Relaxed surfaces of In3Hf3Co4Pd2 (I4/mmm)

Miller indices refer to the conventional cell with roughly a = 4.5 Å, c = 19.1 Å. A slab's termination, or an adsorbate's site, needn't be the most stable one. Unless it was free, the lattice is the bulk crystal's, which may come from another functional.

A (001) slab (16 Co, 12 Hf, 12 In and 8 Pd atoms, net moment 0.7 μB), relaxed in r2SCAN:
48
Lattice="6.3464 0 0 0 6.3464 0 0 0 34.1085" pbc="T T F"
Pd 1.587 1.587 7.726
Pd 1.587 4.76 7.726
In 3.28 0 9.134
In 6.24 3.173 9.134
Hf 0.019 0 9.266
Hf 3.154 3.173 9.266
Co 1.587 1.587 10.716
Co 4.76 1.587 10.724
Co 1.587 4.76 10.716
Co 4.76 4.76 10.724
In 0 0 12.288
Hf 3.17 0 12.272
Hf 0.003 3.173 12.272
In 3.173 3.173 12.288
Co 1.587 1.587 13.821
Co 4.76 1.587 13.816
Co 1.587 4.76 13.821
Co 4.76 4.76 13.816
Hf 0.002 0 15.334
In 3.174 0 15.346
Hf 3.171 3.173 15.334
In 6.345 3.173 15.346
Pd 1.587 1.587 17.054
Pd 4.76 1.587 17.054
Pd 1.587 4.76 17.054
Pd 4.76 4.76 17.054
In 0.001 0 18.763
Hf 3.175 0 18.774
In 3.172 3.173 18.763
Hf 6.345 3.173 18.774
Co 1.587 1.587 20.293
Co 4.76 1.587 20.288
Co 1.587 4.76 20.293
Co 4.76 4.76 20.288
In 3.174 0 21.821
Hf 6.344 0 21.837
In 0 3.173 21.821
Hf 3.176 3.173 21.837
Co 1.587 1.587 23.385
Co 4.76 1.587 23.392
Co 1.587 4.76 23.385
Co 4.76 4.76 23.392
Hf 3.192 0 24.843
Hf 6.327 3.173 24.843
In 0.107 0 24.975
In 3.066 3.173 24.975
Pd 4.76 1.587 26.382
Pd 4.76 4.76 26.382

A (001) slab (8 Co, 6 Hf, 6 In and 4 Pd atoms, net moment 0.2 μB), relaxed in r2SCAN with the first 12 atoms held:
24
Lattice="4.4876 0 0 0 4.4876 0 0 0 32.4037" pbc="T T F"
Co 2.244 0 12.119
Co 0 2.244 12.119
In 0 0 13.645
Hf 2.244 2.244 13.627
Pd 2.244 0 15.349
Pd 0 2.244 15.349
Hf 0 0 17.072
In 2.244 2.244 17.054
Co 2.244 0 18.58
Co 0 2.244 18.58
In 0 0 20.127
Hf 2.244 2.244 20.127
In 0 0 7.438
Hf 2.244 2.244 7.585
Co 2.244 0 8.993
Co 0 2.244 8.993
Hf 0 0 10.578
In 2.244 2.244 10.589
Co 2.244 0 21.661
Co 0 2.244 21.661
Hf 0 0 23.196
In 2.244 2.244 23.217
Pd 2.244 0 24.748
Pd 0 2.244 24.748

A (100) slab (24 Co, 18 Hf, 18 In and 12 Pd atoms), relaxed in r2SCAN:
72
Lattice="4.4876 0 0 0 19.1085 0 0 0 26.219" pbc="T T F"
In 2.244 3.103 7.346
In 2.244 16.005 7.346
In 2.244 9.554 7.374
Hf 2.244 0 7.631
Co 0 1.569 7.588
Pd 0 4.829 7.583
Hf 2.244 6.506 7.567
Co 0 8.058 7.619
Co 0 11.05 7.619
Hf 2.244 12.602 7.567
Pd 0 14.28 7.583
Co 0 17.539 7.588
Co 2.244 1.55 9.726
Hf 0 3.065 9.704
Pd 2.244 4.769 9.705
Co 2.244 7.998 9.722
Co 2.244 11.111 9.722
Pd 2.244 14.339 9.704
Hf 0 16.043 9.703
Co 2.244 17.558 9.726
In 0 0 9.783
In 0 6.483 9.771
Hf 0 9.554 9.782
In 0 12.625 9.771
Hf 2.244 0 11.981
Co 0 1.563 11.994
In 2.244 3.08 11.976
Pd 0 4.773 11.987
Hf 2.244 6.498 11.982
Co 0 8.007 12.01
In 2.244 9.554 11.994
Co 0 11.102 12.01
Hf 2.244 12.611 11.982
Pd 0 14.335 11.987
In 2.244 16.029 11.976
Co 0 17.545 11.994
In 0 0 14.225
Co 2.244 1.548 14.209
Hf 0 3.056 14.237
Pd 2.244 4.781 14.232
In 0 6.475 14.243
Co 2.244 7.991 14.225
Hf 0 9.554 14.238
Co 2.244 11.118 14.225
In 0 12.634 14.243
Pd 2.244 14.327 14.232
Hf 0 16.052 14.237
Co 2.244 17.561 14.209
Hf 2.244 0 16.437
In 2.244 3.071 16.448
In 2.244 9.554 16.436
In 2.244 16.038 16.448
Co 0 1.556 16.497
Pd 0 4.785 16.514
Hf 2.244 6.49 16.515
Co 0 8.004 16.493
Co 0 11.105 16.493
Hf 2.244 12.619 16.516
Pd 0 14.324 16.515
Co 0 17.552 16.497
Co 2.244 1.496 18.6
Pd 2.244 4.725 18.636
Co 2.244 7.985 18.631
Hf 0 9.554 18.588
Co 2.244 11.124 18.631
Pd 2.244 14.383 18.636
Co 2.244 17.613 18.6
Hf 0 3.048 18.652
Hf 0 16.06 18.652
In 0 0 18.845
In 0 6.451 18.873
In 0 12.658 18.873

A (101) slab (24 Co, 18 Hf, 18 In and 12 Pd atoms, net moment 0.4 μB), relaxed in r2SCAN with the first 26 atoms held:
72
Lattice="4.4876 0 0 0 19.6284 0 0 0 28.1062" pbc="T T F"
Pd 2.244 4.651 11.869
Pd 0 14.465 11.869
In 0 6.31 12.259
In 2.244 16.124 12.259
Co 2.244 7.796 12.607
Co 0 17.61 12.607
Hf 0 9.301 12.961
Hf 2.244 19.115 12.961
Co 0 0.992 13.314
Co 2.244 10.807 13.314
In 2.244 2.478 13.663
In 0 12.292 13.663
Pd 0 4.138 14.053
Pd 2.244 13.952 14.053
Hf 2.244 5.815 14.447
Hf 0 15.629 14.447
Co 0 7.283 14.792
Co 2.244 17.097 14.792
In 2.244 8.788 15.145
In 0 18.602 15.145
Co 2.244 0.479 15.499
Co 0 10.294 15.499
Hf 0 1.947 15.844
Hf 2.244 11.762 15.844
Pd 2.244 3.625 16.237
Pd 0 13.439 16.237
Pd 0 15.753 7.715
In 2.244 17.247 7.763
In 0 7.369 7.893
Co 0 18.641 8.342
Co 2.244 8.821 8.374
Hf 2.244 0.516 8.735
Hf 0 10.306 8.722
Co 0 2.037 9.066
Co 2.244 11.82 9.065
In 0 13.349 9.108
In 2.244 3.571 9.161
Pd 2.244 14.966 9.643
Pd 0 5.186 9.718
Hf 2.244 6.826 10.02
Hf 0 16.662 10.09
Co 0 8.323 10.445
Co 2.244 18.149 10.43
In 0 0.004 10.822
In 2.244 9.808 10.83
Co 2.244 1.517 11.136
Co 0 11.345 11.116
Hf 2.244 12.817 11.447
Hf 0 2.998 11.458
In 0 5.263 16.628
In 2.244 15.085 16.608
Co 2.244 6.761 16.978
Co 0 16.559 16.995
Hf 0 8.272 17.289
Hf 2.244 18.07 17.304
Co 2.244 9.769 17.673
Co 0 19.569 17.678
In 2.244 1.462 17.957
In 0 11.334 18.07
Pd 2.244 13.022 18.537
Pd 0 3.268 18.653
Hf 2.244 4.792 18.812
Hf 0 14.59 18.777
Co 0 6.329 19.085
Co 2.244 16.102 19.086
In 2.244 7.705 19.63
In 0 17.502 19.632
Co 0 9.225 19.688
Co 2.244 19.015 19.741
Hf 0 0.888 20.049
Hf 2.244 10.689 19.974
Pd 2.244 2.36 20.436

A (114) slab (32 Co, 24 Hf, 24 In and 16 Pd atoms, net moment 2.7 μB), relaxed in r2SCAN:
96
Lattice="6.3464 0 0 0 22.94 0 0 0 25.5729" pbc="T T F"
In 3.173 14.822 7.539
Hf 0 14.784 7.716
Co 1.383 1.416 8.182
Co 4.964 1.416 8.182
Co 1.567 12.819 8.216
Co 4.779 12.819 8.216
In 3.173 10.689 8.287
In 0 22.114 8.292
Hf 0 10.728 8.506
Hf 3.173 22.298 8.503
Pd 1.627 19.895 8.832
Pd 4.719 19.895 8.832
In 3.173 6.008 8.919
Pd 1.627 8.396 8.865
Pd 4.719 8.396 8.865
In 0 17.608 9.005
Hf 3.173 17.511 9.148
Hf 0 6.047 9.205
Co 1.555 15.434 9.701
Co 4.791 15.434 9.701
Co 1.569 4.021 9.776
Co 4.777 4.021 9.776
In 3.173 1.868 10.13
Hf 0 1.788 10.259
In 0 13.244 10.314
Hf 3.173 13.231 10.25
Co 1.581 11.067 10.603
Co 4.765 11.067 10.603
Co 1.611 22.563 10.585
Co 4.735 22.563 10.585
In 0 8.902 11.039
Hf 3.173 8.943 11.03
Hf 0 20.416 10.974
In 3.173 20.39 11.026
Pd 1.584 6.599 11.366
Pd 4.763 6.599 11.366
Pd 1.596 18.076 11.36
Pd 4.75 18.076 11.36
Hf 3.173 4.345 11.846
In 0 4.343 11.925
Hf 0 15.825 11.891
In 3.173 15.811 11.902
Co 1.61 2.186 12.387
Co 4.736 2.186 12.387
Co 1.595 13.669 12.43
Co 4.751 13.669 12.43
In 0 0.001 12.773
Hf 3.173 0.014 12.756
Hf 0 11.456 12.817
In 3.173 11.469 12.8
Co 1.578 20.741 13.143
Co 4.769 20.741 13.143
Co 1.563 9.284 13.185
Co 4.784 9.284 13.185
In 3.173 7.127 13.648
Hf 0 7.125 13.727
In 0 18.599 13.671
Hf 3.173 18.585 13.682
Pd 1.589 4.871 14.206
Pd 4.757 4.871 14.206
Pd 1.577 16.334 14.212
Pd 4.769 16.334 14.212
Hf 0 2.527 14.543
In 3.173 2.568 14.534
In 0 14.02 14.547
Hf 3.173 13.994 14.599
Co 1.592 0.403 14.97
Co 4.755 0.403 14.97
Co 1.562 11.847 14.987
Co 4.785 11.847 14.987
Hf 3.173 9.682 15.314
Hf 0 21.179 15.322
In 3.173 21.166 15.259
In 0 9.602 15.443
Co 1.604 7.449 15.797
Co 4.743 7.449 15.797
Co 1.618 18.975 15.872
Co 4.729 18.975 15.872
Hf 3.173 5.423 16.368
Hf 0 16.899 16.425
In 3.173 16.802 16.568
Pd 1.546 3.074 16.708
Pd 4.8 3.074 16.708
In 0 5.462 16.654
Pd 1.546 14.515 16.741
Pd 4.801 14.515 16.741
Hf 3.173 0.742 17.067
Hf 0 12.112 17.069
In 0 0.781 17.286
In 3.173 12.296 17.281
Co 1.79 10.054 17.391
Co 4.556 10.054 17.391
Co 1.606 21.591 17.357
Co 4.741 21.591 17.357
Hf 3.173 19.626 17.857
In 0 19.588 18.034
